Relaxed point defects in Bi4Sb2S9 (C2/c)

Each is one defect in a periodic cell, named by the atoms that it adds and removes. Nearby atoms may have rearranged, and its site needn't be the most stable one. Unless it was free, the lattice is the bulk crystal's, which may come from another functional.

Si in place of one Sb atom (Bi24S54Sb11Si, charge -1), loosely relaxed in r2SCAN+rVV10:
90
Lattice="11.3984 0 0.245 5.6992 11.5477 0.1225 0.2512 0 18.9568" pbc="T T T"
Bi 3.784 3.93 0.374
Bi 9.197 0.08 0.55
Bi 9.477 7.727 0.614
S 5.866 5.111 1.461
S 11.43 1.245 1.552
S 7.392 1.944 1.573
S 7.452 9.584 1.747
S 13.206 5.67 1.839
S 11.566 8.867 1.769
S 3.621 1.187 1.944
S 9.378 4.983 2.025
S 15.098 8.788 2.253
Sb 5.528 0 3.075
Sb 11.342 3.781 3.108
Sb 5.647 7.7 3.081
Bi 7.463 11.508 3.548
Bi 7.613 3.688 3.573
Bi 13.32 7.497 3.731
S 9.699 2.483 4.626
S 4.088 6.336 4.595
S 9.621 10.341 4.707
S 5.763 1.822 4.898
S 5.775 9.481 4.924
S 1.751 2.6 5.008
S 11.381 5.615 4.971
S 7.518 6.364 5.236
S 13.111 10.219 5.311
Bi 3.911 3.779 6.137
Bi 9.636 7.591 6.295
Bi 15.264 11.39 6.386
Sb 5.903 7.62 6.712
Sb 11.558 3.832 6.783
Sb 11.558 11.515 6.827
S 7.801 1.095 7.85
S 13.475 4.983 7.937
S 7.825 8.802 7.852
S 3.975 1.877 8.024
S 5.594 5.016 8.168
S 9.734 5.751 8.207
S 11.33 1.152 8.274
S 15.375 9.555 8.315
S 11.314 8.914 8.378
Bi 2.068 0.042 9.098
Bi 7.737 3.883 9.229
Bi 13.416 7.723 9.43
Bi 3.936 3.696 9.939
Bi 9.616 7.621 10.093
Bi 15.404 11.449 10.173
S 6.063 2.532 10.921
S 6.104 10.246 10.947
S 1.943 1.901 10.966
S 7.599 5.744 11.084
S 11.729 6.505 11.185
S 13.402 9.607 11.306
S 3.833 6.491 11.431
S 9.648 10.422 11.44
S 9.587 2.725 11.453
Sb 5.774 7.695 12.509
Sb 5.816 0.029 12.558
Sb 11.464 3.946 12.658
Bi 2.075 0.04 12.873
Bi 7.741 3.914 13.014
Bi 13.504 7.851 13.231
S 4.187 1.285 13.955
S 9.814 5.135 14.081
S 15.663 9.045 14.241
S 11.624 1.957 14.327
S 5.949 5.885 14.339
S 11.55 9.705 14.463
S 7.653 8.968 14.678
S 7.607 1.339 14.884
S 13.062 4.952 15.065
Bi 4.162 3.973 15.586
Bi 9.771 7.71 15.871
Si 12.237 3.215 15.983
Sb 5.963 7.826 16.109
Sb 11.739 11.453 16.333
Bi 9.78 0.723 16.487
S 2.432 2.34 16.853
S 10.555 3.242 17.229
S 7.857 6.595 17.367
S 13.58 10.148 17.391
S 4.004 5.793 17.48
S 5.769 2.742 17.596
S 9.752 9.617 17.713
S 5.653 10.259 17.73
S 11.385 6.463 17.894
Bi 7.824 3.968 18.75
Bi 7.709 11.408 18.793
Bi 13.452 7.708 18.91

Si in place of one Sb atom (Bi24S54Sb11Si, charge +1), loosely relaxed in r2SCAN+rVV10:
90
Lattice="11.3984 0 0.245 5.6992 11.5477 0.1225 0.2512 0 18.9568" pbc="T T T"
Bi 3.901 3.954 0.42
Bi 9.468 7.709 0.63
Bi 15.263 11.37 0.962
S 5.991 5.152 1.372
S 7.527 1.898 1.54
S 11.547 8.899 1.739
S 11.602 1.18 1.761
S 13.347 5.824 1.824
S 3.722 1.182 1.948
S 9.413 4.976 1.926
S 7.567 9.578 1.87
S 15.111 8.945 2.203
Sb 5.66 0.025 3.061
Sb 11.387 3.809 3.11
Sb 5.72 7.769 3.139
Bi 7.631 3.704 3.473
Bi 7.632 11.531 3.671
Bi 13.241 7.612 3.77
S 9.76 2.579 4.585
S 4.036 6.482 4.568
S 9.802 10.336 4.751
S 5.832 1.854 4.885
S 1.773 2.701 4.943
S 11.38 5.714 4.903
S 5.795 9.555 4.925
S 7.438 6.456 5.147
S 13.199 10.288 5.331
Bi 3.967 3.858 6.092
Bi 9.592 7.648 6.283
Bi 15.325 11.474 6.433
Sb 5.899 0.011 6.698
Sb 5.863 7.683 6.727
Sb 11.59 3.931 6.755
S 7.849 1.165 7.863
S 3.931 1.937 7.942
S 13.515 5.077 7.864
S 7.802 8.834 7.863
S 5.577 5.077 8.149
S 9.691 5.753 8.148
S 11.328 1.25 8.336
S 11.299 8.907 8.333
S 15.389 9.613 8.329
Bi 2.06 0.085 9.104
Bi 7.695 3.911 9.209
Bi 13.406 7.736 9.392
Bi 3.898 3.699 9.9
Bi 9.613 7.61 10.061
Bi 15.408 11.509 10.196
S 6.02 2.517 10.842
S 1.973 1.91 11.007
S 6.119 10.283 10.973
S 7.544 5.793 11.093
S 11.723 6.451 11.137
S 13.382 9.61 11.295
S 3.781 6.496 11.426
S 9.69 10.4 11.406
S 9.503 2.759 11.488
Sb 5.868 0.009 12.515
Sb 5.712 7.667 12.519
Sb 11.337 3.952 12.762
Bi 7.588 3.924 12.98
Bi 7.85 11.533 12.964
Bi 13.4 7.84 13.188
S 4.252 1.32 13.934
S 9.651 5.036 14.193
S 11.563 1.791 14.292
S 15.548 9.017 14.283
S 5.796 5.858 14.358
S 11.595 9.753 14.505
S 7.632 1.313 14.707
S 7.604 8.936 14.717
S 12.693 4.761 15.364
Bi 3.906 3.948 15.608
Bi 9.77 7.746 15.84
Bi 9.722 0.125 15.852
Si 12.044 2.865 16.112
Sb 5.965 7.703 16.148
Sb 5.952 0.128 16.154
S 2.333 2.185 16.935
S 10.295 2.395 17.29
S 7.898 6.554 17.329
S 5.77 2.802 17.5
S 3.942 5.775 17.492
S 13.589 10.693 17.632
S 9.819 9.631 17.712
S 5.706 10.302 17.806
S 11.327 6.395 17.929
Bi 7.946 3.904 18.692
Bi 13.4 7.653 18.894
Bi 7.876 11.357 18.877

Si in place of one Sb atom (Bi24S54Sb11Si, charge +1), relaxed in HSE06:
90
Lattice="11.3984 0 0.245 5.6992 11.5477 0.1225 0.2512 0 18.9568" pbc="T T T"
Bi 3.927 3.951 0.382
Bi 9.47 7.734 0.604
Bi 15.295 11.337 0.986
S 5.987 5.148 1.342
S 7.516 1.923 1.545
S 11.541 8.873 1.713
S 11.6 1.152 1.756
S 13.348 5.837 1.811
S 7.564 9.599 1.862
S 3.713 1.188 1.989
S 9.406 4.987 1.962
S 15.125 8.924 2.221
Sb 5.628 0.041 3.084
Sb 11.338 3.846 3.116
Sb 5.685 7.77 3.151
Bi 7.645 3.69 3.453
Bi 13.257 7.584 3.741
Bi 7.658 11.497 3.665
S 4.038 6.482 4.524
S 9.761 2.589 4.551
S 9.807 10.329 4.713
S 5.829 1.823 4.876
S 11.39 5.686 4.896
S 5.79 9.527 4.915
S 1.779 2.693 4.968
S 7.437 6.452 5.183
S 13.197 10.291 5.353
Bi 3.937 3.827 6.119
Bi 9.563 7.621 6.309
Bi 15.299 11.456 6.463
Sb 5.94 0.029 6.679
Sb 11.631 3.925 6.72
Sb 5.894 7.702 6.699
S 7.845 1.17 7.828
S 13.517 5.078 7.82
S 7.798 8.84 7.824
S 3.93 1.952 7.944
S 9.691 5.767 8.146
S 5.576 5.078 8.165
S 15.382 9.626 8.328
S 11.319 1.248 8.364
S 11.294 8.905 8.361
Bi 2.024 0.106 9.134
Bi 7.663 3.938 9.238
Bi 13.363 7.753 9.425
Bi 3.94 3.703 9.869
Bi 9.647 7.592 10.037
Bi 15.444 11.478 10.181
S 6.026 2.533 10.829
S 1.995 1.909 11.012
S 6.13 10.294 10.954
S 7.556 5.783 11.097
S 11.724 6.448 11.113
S 13.387 9.594 11.298
S 9.706 10.389 11.446
S 9.51 2.748 11.511
S 3.781 6.473 11.481
Sb 5.675 7.648 12.567
Sb 11.545 11.532 12.667
Bi 2.194 0.013 12.815
Sb 11.307 3.922 12.772
Bi 7.635 3.934 12.95
Bi 13.433 7.848 13.166
S 4.263 1.305 13.921
S 9.664 5.022 14.179
S 11.573 1.811 14.271
S 15.54 8.992 14.27
S 5.821 5.885 14.372
S 11.624 9.781 14.525
S 7.631 1.33 14.741
S 7.593 8.942 14.749
S 12.686 4.768 15.373
Bi 3.855 3.956 15.613
Bi 9.735 7.776 15.849
Bi 9.714 0.186 15.865
Sb 5.999 0.109 16.146
Si 12.037 2.877 16.086
Sb 6.007 7.674 16.142
S 2.346 2.196 16.903
S 10.314 2.424 17.254
S 7.909 6.544 17.295
S 5.763 2.817 17.512
S 3.911 5.747 17.487
S 13.61 10.736 17.611
S 9.806 9.62 17.711
S 5.695 10.34 17.842
S 11.307 6.407 17.946
Bi 7.89 3.877 18.714
Bi 13.356 7.63 18.902
Bi 7.851 11.367 18.911

Si in place of one Sb atom (Bi24S54Sb11Si, charge -1), loosely relaxed in HSE06:
90
Lattice="11.3984 0 0.245 5.6992 11.5477 0.1225 0.2512 0 18.9568" pbc="T T T"
Bi 3.798 3.95 0.35
Bi 9.236 0.08 0.492
Bi 9.502 7.762 0.596
S 5.867 5.096 1.429
S 11.414 1.225 1.542
S 7.405 1.943 1.572
S 11.57 8.872 1.744
S 7.449 9.608 1.741
S 13.211 5.693 1.829
S 3.61 1.204 1.987
S 9.377 4.982 2.055
S 15.099 8.806 2.279
Sb 5.487 0.024 3.094
Sb 11.3 3.804 3.132
Sb 5.616 7.708 3.096
Bi 7.637 3.666 3.541
Bi 7.482 11.487 3.535
Bi 13.352 7.474 3.705
S 9.706 2.492 4.588
S 4.094 6.336 4.553
S 9.614 10.342 4.672
S 5.762 1.794 4.896
S 5.769 9.45 4.914
S 1.753 2.594 5.048
S 11.386 5.587 4.965
S 7.515 6.374 5.255
S 13.11 10.226 5.336
Bi 3.885 3.755 6.159
Bi 9.613 7.57 6.319
Bi 15.24 11.365 6.408
Sb 5.937 7.644 6.689
Sb 11.593 3.843 6.766
Sb 11.595 11.535 6.803
S 7.804 1.104 7.805
S 7.827 8.811 7.815
S 13.478 4.991 7.897
S 3.973 1.9 8.024
S 5.592 5.024 8.193
S 9.728 5.767 8.206
S 11.323 1.152 8.295
S 15.366 9.57 8.309
S 11.309 8.911 8.404
Bi 2.031 0.058 9.116
Bi 7.693 3.896 9.253
Bi 13.377 7.742 9.466
Bi 3.97 3.693 9.911
Bi 9.654 7.608 10.074
Bi 15.439 11.428 10.154
S 6.063 2.54 10.898
S 6.115 10.252 10.916
S 1.957 1.888 10.968
S 7.612 5.723 11.097
S 11.733 6.51 11.17
S 13.414 9.599 11.314
S 9.586 2.707 11.493
S 3.831 6.481 11.471
S 9.668 10.427 11.47
Sb 5.747 7.659 12.537
Sb 5.791 0.015 12.589
Sb 11.441 3.907 12.677
Bi 2.111 0.063 12.85
Bi 7.779 3.92 12.997
Bi 13.535 7.869 13.221
S 4.181 1.283 13.938
S 9.823 5.117 14.053
S 15.665 9.028 14.214
S 11.633 1.962 14.324
S 5.959 5.907 14.344
S 11.569 9.736 14.469
S 7.639 8.973 14.717
S 7.616 1.345 14.943
S 13.053 4.953 15.084
Bi 4.112 3.984 15.595
Bi 9.739 7.755 15.889
Si 12.231 3.213 15.986
Sb 6.002 7.779 16.103
Sb 11.803 11.427 16.337
Bi 9.775 0.742 16.501
S 2.437 2.351 16.841
S 10.556 3.226 17.222
S 7.864 6.586 17.335
S 13.611 10.123 17.354
S 3.988 5.778 17.47
S 5.748 2.743 17.607
S 9.735 9.613 17.715
S 5.65 10.277 17.739
S 11.373 6.489 17.911
Bi 7.772 3.918 18.759
Bi 7.657 11.423 18.82
Bi 13.418 7.7 18.931

Si in place of one Sb atom (Bi24S54Sb11Si, atomic moments summing to 0.7 μB), relaxed in HSE06:
90
Lattice="11.3984 0 0.245 5.6992 11.5477 0.1225 0.2512 0 18.9568" pbc="T T T"
Bi 3.849 3.918 0.334
Bi 9.485 7.751 0.648
Bi 9.527 0.217 0.753
S 5.886 5.109 1.38
S 11.696 1.351 1.619
S 7.46 1.959 1.557
S 13.283 5.734 1.802
S 11.563 8.845 1.788
S 7.448 9.621 1.76
S 3.716 1.162 1.962
S 9.361 4.993 2.025
S 15.076 8.856 2.263
Sb 5.586 0.002 3.102
Sb 5.612 7.752 3.076
Sb 11.293 3.835 3.167
Bi 7.602 3.695 3.519
Bi 7.584 11.515 3.553
Bi 13.363 7.517 3.735
S 4.11 6.367 4.549
S 9.694 2.516 4.553
S 9.712 10.316 4.672
S 5.794 1.787 4.903
S 5.788 9.479 4.897
S 1.725 2.631 5.016
S 11.377 5.638 4.983
S 7.537 6.412 5.228
S 13.149 10.215 5.376
Bi 3.886 3.773 6.132
Bi 9.623 7.597 6.328
Bi 15.267 11.367 6.448
Sb 5.948 7.655 6.667
Sb 11.582 3.883 6.768
Sb 11.617 11.54 6.816
S 7.827 1.117 7.827
S 7.827 8.819 7.832
S 13.484 5.012 7.874
S 3.941 1.907 7.986
S 5.555 5.045 8.156
S 9.729 5.769 8.204
S 11.317 1.169 8.326
S 15.373 9.565 8.349
S 11.34 8.897 8.431
Bi 2.03 0.054 9.116
Bi 7.663 3.934 9.219
Bi 13.391 7.72 9.484
Bi 3.943 3.679 9.884
Bi 9.648 7.611 10.067
Bi 15.454 11.44 10.173
S 6.051 2.524 10.84
S 1.969 1.893 10.969
S 6.134 10.266 10.955
S 7.539 5.776 11.078
S 11.71 6.482 11.213
S 13.428 9.571 11.337
S 9.707 10.411 11.424
S 9.515 2.762 11.47
S 3.793 6.441 11.575
Sb 5.847 0 12.544
Sb 5.709 7.637 12.598
Sb 11.327 3.947 12.705
Bi 2.192 0.037 12.81
Bi 7.659 3.938 12.947
Bi 13.464 7.859 13.246
S 4.254 1.342 13.868
S 9.698 5.061 14.123
S 11.607 1.842 14.245
S 15.596 9.014 14.292
S 5.919 5.914 14.415
S 11.599 9.786 14.511
S 7.627 1.336 14.718
S 7.637 8.983 14.773
S 12.765 4.852 15.257
Bi 3.917 4.019 15.569
Bi 9.773 0.281 15.927
Bi 9.763 7.781 15.904
Si 12.079 2.982 16.01
Sb 6.03 0.097 16.141
Sb 6.017 7.785 16.176
S 2.367 2.267 16.837
S 10.354 2.594 17.185
S 7.899 6.621 17.371
S 5.773 2.832 17.475
S 3.915 5.768 17.478
S 13.61 10.674 17.547
S 9.861 9.626 17.743
S 5.658 10.339 17.763
S 11.312 6.406 17.971
Bi 7.829 3.932 18.724
Bi 7.778 11.374 18.786
Bi 13.377 7.627 18.97

Ta in place of one Sb atom (Bi24S54Sb11Ta, charge +2), relaxed in r2SCAN+rVV10:
90
Lattice="11.3984 0 0.245 5.6992 11.5477 0.1225 0.2512 0 18.9568" pbc="T T T"
Bi 9.647 0.108 0.429
Bi 3.899 4.004 0.496
Bi 9.244 7.859 0.672
S 11.78 1.233 1.538
S 7.61 1.887 1.587
S 6.008 5.118 1.551
S 7.487 9.649 1.564
S 11.424 8.887 1.696
S 13.207 5.811 1.758
S 14.946 8.883 1.78
S 3.788 1.182 1.901
S 9.441 5.038 2.07
Sb 11.397 3.931 3.154
Sb 5.753 7.546 3.175
Sb 11.424 11.541 3.158
Bi 7.678 3.686 3.541
Bi 7.686 11.535 3.562
Bi 13.288 7.647 3.672
S 3.996 6.423 4.5
S 9.857 2.559 4.633
S 9.782 10.28 4.626
S 5.709 9.575 4.798
S 5.798 1.82 4.858
S 11.543 5.717 4.987
S 7.366 6.525 4.987
S 1.868 2.567 5.073
S 13.214 10.301 5.297
Bi 3.996 3.74 6.223
Bi 9.642 7.681 6.25
Bi 15.333 11.52 6.433
Sb 5.909 0.005 6.68
Sb 5.839 7.845 6.687
Sb 11.632 3.815 6.796
S 7.817 8.937 7.74
S 7.813 1.158 7.861
S 13.547 4.97 7.985
S 4.059 1.902 8.115
S 9.602 5.747 8.086
S 11.284 8.872 8.229
S 5.636 5.126 8.302
S 15.403 9.594 8.271
S 11.287 1.299 8.374
Bi 1.999 0.118 9.18
Bi 7.729 3.947 9.337
Bi 13.4 7.702 9.357
Bi 3.923 3.813 9.967
Bi 9.635 7.594 10.016
Bi 15.331 11.431 10.198
S 6.054 10.283 10.993
S 1.937 1.949 11.108
S 6.041 2.626 11.075
S 11.729 6.427 11.061
S 13.281 9.643 11.19
S 7.804 5.752 11.285
S 3.799 6.553 11.316
S 9.53 10.365 11.49
S 9.46 2.508 11.686
Sb 5.74 7.687 12.48
Sb 11.442 11.491 12.685
Sb 11.384 3.68 12.766
Bi 2.056 0.035 12.966
Bi 7.59 3.78 13.095
Bi 13.394 7.829 13.106
S 4.172 1.235 14.088
S 15.552 9.028 14.176
S 5.759 5.84 14.349
S 11.566 9.668 14.505
S 7.549 1.246 14.648
S 11.781 2.013 14.569
S 9.859 4.676 14.627
S 7.629 8.83 14.603
S 13.141 5.147 14.9
Bi 9.808 0.198 15.626
Bi 3.949 4.047 15.727
Bi 9.659 7.542 15.761
Sb 5.914 7.724 16.106
Sb 11.718 11.507 16.303
Ta 11.663 3.969 16.372
S 2.023 2.877 17.287
S 7.777 6.561 17.328
S 9.952 2.237 17.404
S 13.772 10.517 17.43
S 5.895 10.507 17.495
S 5.775 2.752 17.638
S 4.098 5.895 17.591
S 9.961 9.427 17.614
S 11.112 5.714 17.735
Bi 2.299 0.023 18.555
Bi 7.942 3.836 18.711
Bi 13.509 7.802 18.992

Ta in place of one Sb atom (Bi24S54Sb11Ta, atomic moments summing to 1.4 μB), loosely relaxed in r2SCAN+rVV10:
90
Lattice="11.3984 0 0.245 5.6992 11.5477 0.1225 0.2512 0 18.9568" pbc="T T T"
Bi 9.669 0.199 0.419
Bi 3.881 3.957 0.413
Bi 9.232 7.918 0.721
S 11.805 1.341 1.492
S 5.957 5.111 1.536
S 11.519 8.89 1.539
S 7.428 9.718 1.494
S 7.63 1.908 1.582
S 13.169 5.768 1.657
S 3.811 1.171 1.868
S 9.414 5.074 2.119
S 15.123 8.936 2.073
Sb 5.579 7.763 3.025
Sb 11.415 11.502 3.139
Sb 11.378 3.937 3.164
Bi 13.287 7.658 3.517
Bi 7.679 11.511 3.514
Bi 7.652 3.699 3.558
S 4.008 6.456 4.455
S 9.831 2.53 4.62
S 9.766 10.217 4.554
S 5.769 1.78 4.832
S 5.812 9.574 4.87
S 11.561 5.693 5.006
S 1.887 2.569 5.061
S 7.489 6.416 5.166
S 13.181 10.237 5.31
Bi 3.995 3.765 6.212
Bi 9.631 7.569 6.294
Bi 15.316 11.459 6.41
Sb 5.919 7.712 6.645
Sb 11.643 3.814 6.785
Sb 11.591 11.525 6.786
S 7.787 1.163 7.818
S 7.832 8.858 7.811
S 13.556 4.985 7.967
S 4.051 1.901 8.088
S 9.721 5.717 8.2
S 11.287 1.252 8.329
S 5.67 5.11 8.32
S 11.315 8.916 8.332
S 15.384 9.59 8.303
Bi 1.984 0.088 9.17
Bi 7.754 3.932 9.396
Bi 13.416 7.767 9.431
Bi 3.95 3.777 9.959
Bi 9.654 7.629 10.057
Bi 15.293 11.454 10.167
S 6.019 10.303 10.966
S 1.952 1.942 11.076
S 6.045 2.613 11.092
S 11.736 6.475 11.18
S 7.806 5.762 11.314
S 13.351 9.65 11.29
S 3.826 6.513 11.389
S 9.509 10.337 11.512
S 9.49 2.571 11.711
Sb 5.778 7.672 12.492
Sb 11.418 11.481 12.721
Sb 11.454 3.762 12.816
Bi 2.01 0.036 12.946
Bi 7.647 3.811 13.156
Bi 13.43 7.768 13.196
S 4.114 1.192 14.097
S 15.606 9.035 14.202
S 5.809 5.908 14.37
S 11.589 9.659 14.546
S 7.513 1.238 14.617
S 11.756 1.997 14.572
S 9.871 4.746 14.597
S 7.673 8.873 14.619
S 13.096 5.189 14.929
Bi 9.783 0.171 15.601
Bi 3.883 4.026 15.619
Bi 9.676 7.575 15.8
Sb 5.922 7.796 16.107
Sb 11.744 11.509 16.347
Ta 11.514 3.871 16.422
S 2.076 2.886 17.261
S 7.772 6.608 17.348
S 9.876 2.224 17.395
S 13.768 10.483 17.434
S 5.909 10.6 17.429
S 4.067 5.875 17.506
S 5.812 2.766 17.593
S 9.935 9.469 17.627
S 11.036 5.67 17.799
Bi 2.298 0.163 18.468
Bi 13.266 7.47 18.627
Bi 7.91 3.891 18.735

Ta in place of one Sb atom (Bi24S54Sb11Ta, charge -2), loosely relaxed in r2SCAN+rVV10:
90
Lattice="11.3984 0 0.245 5.6992 11.5477 0.1225 0.2512 0 18.9568" pbc="T T T"
Bi 3.915 4.04 0.373
Bi 9.59 0.188 0.499
Bi 9.929 7.8 0.66
S 11.688 1.389 1.483
S 5.982 5.183 1.456
S 7.613 1.974 1.571
S 7.589 9.682 1.632
S 13.219 5.872 1.813
S 11.733 9.229 1.848
S 3.747 1.274 1.864
S 9.47 5.106 2.069
S 15.238 9.039 2.271
Sb 5.661 0.149 3.079
Sb 11.435 3.954 3.134
Sb 5.769 7.877 3.054
Bi 1.892 0.01 3.356
Bi 7.656 3.764 3.518
Bi 13.465 7.669 3.743
S 4.187 6.433 4.525
S 9.8 2.597 4.611
S 9.734 10.442 4.663
S 5.807 1.983 4.961
S 1.849 2.646 5.044
S 11.543 5.724 5.015
S 5.921 9.583 4.965
S 7.546 6.386 5.25
S 13.165 10.368 5.296
Bi 3.96 3.846 6.193
Bi 9.667 7.602 6.311
Bi 15.338 11.509 6.388
Sb 5.897 0.082 6.708
Sb 5.947 7.66 6.716
Sb 11.601 3.845 6.788
S 7.846 1.207 7.843
S 7.867 8.822 7.9
S 13.487 5.021 8
S 3.957 1.911 8.064
S 9.722 5.728 8.188
S 11.29 1.23 8.349
S 5.577 5.134 8.326
S 15.35 9.58 8.252
S 11.326 8.926 8.38
Bi 2.008 0.028 9.155
Bi 7.696 3.938 9.373
Bi 13.423 7.737 9.42
Bi 3.848 3.741 9.966
Bi 9.646 7.599 10.09
Bi 15.302 11.418 10.16
S 6.012 10.23 10.945
S 5.987 2.596 11.006
S 1.923 1.868 11.054
S 11.755 6.41 11.181
S 7.743 5.753 11.302
S 13.353 9.587 11.327
S 3.837 6.48 11.411
S 9.399 2.566 11.548
S 9.494 10.298 11.463
Sb 5.794 7.653 12.503
Sb 11.38 3.69 12.691
Sb 11.415 11.467 12.662
Bi 7.686 11.49 13.072
Bi 7.603 3.744 13.164
Bi 13.42 7.695 13.197
S 4.095 1.203 13.995
S 15.584 8.976 14.207
S 11.583 1.824 14.419
S 9.833 4.697 14.44
S 5.819 5.838 14.378
S 7.525 1.153 14.535
S 11.504 9.632 14.47
S 7.639 8.866 14.677
S 13.092 4.93 14.776
Bi 9.726 0.041 15.637
Bi 3.978 3.944 15.611
Bi 9.615 7.551 15.86
Sb 5.823 7.711 16.151
Ta 11.567 3.655 16.271
Sb 11.645 11.438 16.281
S 2.051 2.721 17.134
S 9.806 2.165 17.26
S 3.917 5.886 17.418
S 7.721 6.655 17.437
S 13.606 10.421 17.441
S 5.81 2.794 17.6
S 10.87 5.326 17.626
S 9.918 9.542 17.608
S 5.792 10.44 17.572
Bi 7.973 3.953 18.673
Bi 7.905 11.529 18.688
Bi 13.197 7.77 18.901

Ta in place of one Sb atom (Bi24S54Sb11Ta, charge -1, atomic moments summing to 0.7 μB), loosely relaxed in r2SCAN+rVV10:
90
Lattice="11.3984 0 0.245 5.6992 11.5477 0.1225 0.2512 0 18.9568" pbc="T T T"
Bi 3.895 4.029 0.37
Bi 9.618 0.198 0.457
Bi 10.009 7.822 0.635
S 5.973 5.177 1.449
S 11.7 1.377 1.479
S 7.61 1.969 1.569
S 7.608 9.676 1.628
S 13.214 5.899 1.791
S 11.81 9.28 1.795
S 3.767 1.258 1.857
S 9.461 5.12 2.087
S 15.287 9.002 2.22
Sb 5.812 7.848 3.035
Sb 5.679 0.144 3.085
Sb 11.42 3.968 3.144
Bi 7.678 3.772 3.518
Bi 7.64 11.537 3.479
Bi 13.511 7.697 3.71
S 4.209 6.439 4.494
S 9.82 2.601 4.61
S 9.76 10.413 4.673
S 5.927 9.579 4.94
S 5.814 1.985 4.965
S 11.571 5.737 5.013
S 1.852 2.635 5.053
S 7.547 6.392 5.244
S 13.19 10.39 5.281
Bi 3.956 3.835 6.202
Bi 9.67 7.612 6.306
Bi 15.364 11.504 6.403
Sb 5.922 0.093 6.697
Sb 5.936 7.682 6.684
Sb 11.614 3.866 6.774
S 7.872 1.215 7.842
S 7.859 8.821 7.888
S 13.493 5.023 8.011
S 3.985 1.93 8.061
S 9.728 5.739 8.18
S 5.584 5.141 8.33
S 15.36 9.584 8.251
S 11.301 1.236 8.352
S 11.329 8.932 8.37
Bi 2.011 0.036 9.139
Bi 7.703 3.954 9.35
Bi 13.413 7.742 9.424
Bi 3.881 3.755 9.964
Bi 9.653 7.615 10.066
Bi 15.325 11.425 10.155
S 6.044 10.244 10.931
S 1.93 1.881 11.048
S 6.014 2.589 10.994
S 11.751 6.433 11.165
S 7.76 5.755 11.302
S 13.363 9.603 11.317
S 3.813 6.468 11.425
S 9.511 10.315 11.452
S 9.421 2.57 11.553
Sb 5.775 7.619 12.518
Sb 11.396 3.695 12.701
Sb 11.428 11.469 12.652
Bi 7.707 11.523 13.04
Bi 7.62 3.756 13.122
Bi 13.396 7.719 13.189
S 4.111 1.214 13.992
S 15.567 8.976 14.203
S 11.591 1.858 14.414
S 9.825 4.705 14.447
S 5.815 5.851 14.375
S 7.525 1.161 14.536
S 11.484 9.646 14.463
S 7.619 8.862 14.665
S 13.051 4.998 14.813
Bi 9.706 0.042 15.619
Bi 3.895 3.955 15.617
Bi 9.583 7.543 15.842
Sb 5.838 7.729 16.152
Ta 11.524 3.687 16.288
Sb 11.624 11.467 16.261
S 2.049 2.733 17.147
S 9.818 2.104 17.33
S 3.929 5.869 17.426
S 7.712 6.674 17.444
S 13.613 10.455 17.406
S 5.821 10.441 17.539
S 5.802 2.795 17.588
S 10.797 5.331 17.648
S 9.927 9.532 17.591
Bi 7.948 3.943 18.677
Bi 7.931 11.524 18.684
Bi 13.286 7.789 18.874

Ta in place of one Sb atom (Bi24S54Sb11Ta, charge +1, atomic moments summing to 0.7 μB), relaxed in r2SCAN+rVV10:
90
Lattice="11.3984 0 0.245 5.6992 11.5477 0.1225 0.2512 0 18.9568" pbc="T T T"
Bi 9.651 0.128 0.434
Bi 3.892 3.984 0.444
Bi 9.236 7.87 0.667
S 11.787 1.269 1.537
S 7.465 9.665 1.538
S 7.618 1.89 1.59
S 5.98 5.104 1.573
S 11.434 8.868 1.684
S 13.189 5.77 1.761
S 14.957 8.828 1.785
S 3.783 1.187 1.902
S 9.437 5.054 2.09
Sb 5.723 7.54 3.136
Sb 11.406 11.529 3.15
Sb 11.387 3.927 3.157
Bi 7.678 3.679 3.543
Bi 7.67 11.515 3.536
Bi 13.289 7.636 3.648
S 3.995 6.41 4.495
S 9.848 2.537 4.637
S 9.774 10.267 4.618
S 5.787 1.81 4.85
S 5.7 9.565 4.789
S 11.543 5.708 4.993
S 7.369 6.521 4.996
S 1.872 2.562 5.07
S 13.22 10.295 5.286
Bi 3.994 3.743 6.228
Bi 9.639 7.654 6.259
Bi 15.339 11.512 6.427
Sb 5.845 7.825 6.671
Sb 11.636 3.809 6.794
Sb 11.616 11.544 6.792
S 7.814 8.922 7.741
S 7.813 1.169 7.842
S 13.546 4.972 7.981
S 4.06 1.896 8.113
S 9.615 5.73 8.1
S 11.296 8.865 8.235
S 5.643 5.118 8.304
S 15.399 9.599 8.28
S 11.293 1.291 8.37
Bi 2.009 0.11 9.182
Bi 7.723 3.934 9.383
Bi 13.417 7.716 9.379
Bi 3.933 3.794 9.975
Bi 9.643 7.586 10.019
Bi 15.316 11.446 10.193
S 6.04 10.297 10.977
S 1.951 1.938 11.095
S 6.033 2.626 11.093
S 11.737 6.43 11.082
S 13.289 9.638 11.213
S 7.801 5.769 11.297
S 3.821 6.558 11.324
S 9.518 10.337 11.501
S 9.469 2.545 11.706
Sb 5.765 7.716 12.476
Sb 11.425 11.483 12.694
Sb 11.427 3.721 12.788
Bi 2.038 0.025 12.965
Bi 13.418 7.795 13.134
Bi 7.629 3.818 13.154
S 4.148 1.21 14.094
S 15.566 9.058 14.173
S 5.75 5.895 14.332
S 11.579 9.663 14.514
S 7.533 1.243 14.632
S 11.769 2.007 14.577
S 9.873 4.739 14.572
S 7.651 8.856 14.605
S 13.133 5.13 14.904
Bi 9.802 0.207 15.626
Bi 3.933 4.03 15.67
Bi 9.678 7.554 15.779
Sb 5.913 7.75 16.097
Sb 11.731 11.5 16.317
Ta 11.589 3.933 16.423
S 2.067 2.887 17.271
S 7.772 6.568 17.316
S 9.912 2.264 17.405
S 13.77 10.502 17.44
S 5.899 10.551 17.472
S 4.105 5.897 17.563
S 9.953 9.448 17.621
S 5.799 2.74 17.652
S 11.115 5.752 17.764
Bi 2.292 0.09 18.53
Bi 7.941 3.848 18.718
Bi 13.51 7.729 18.973
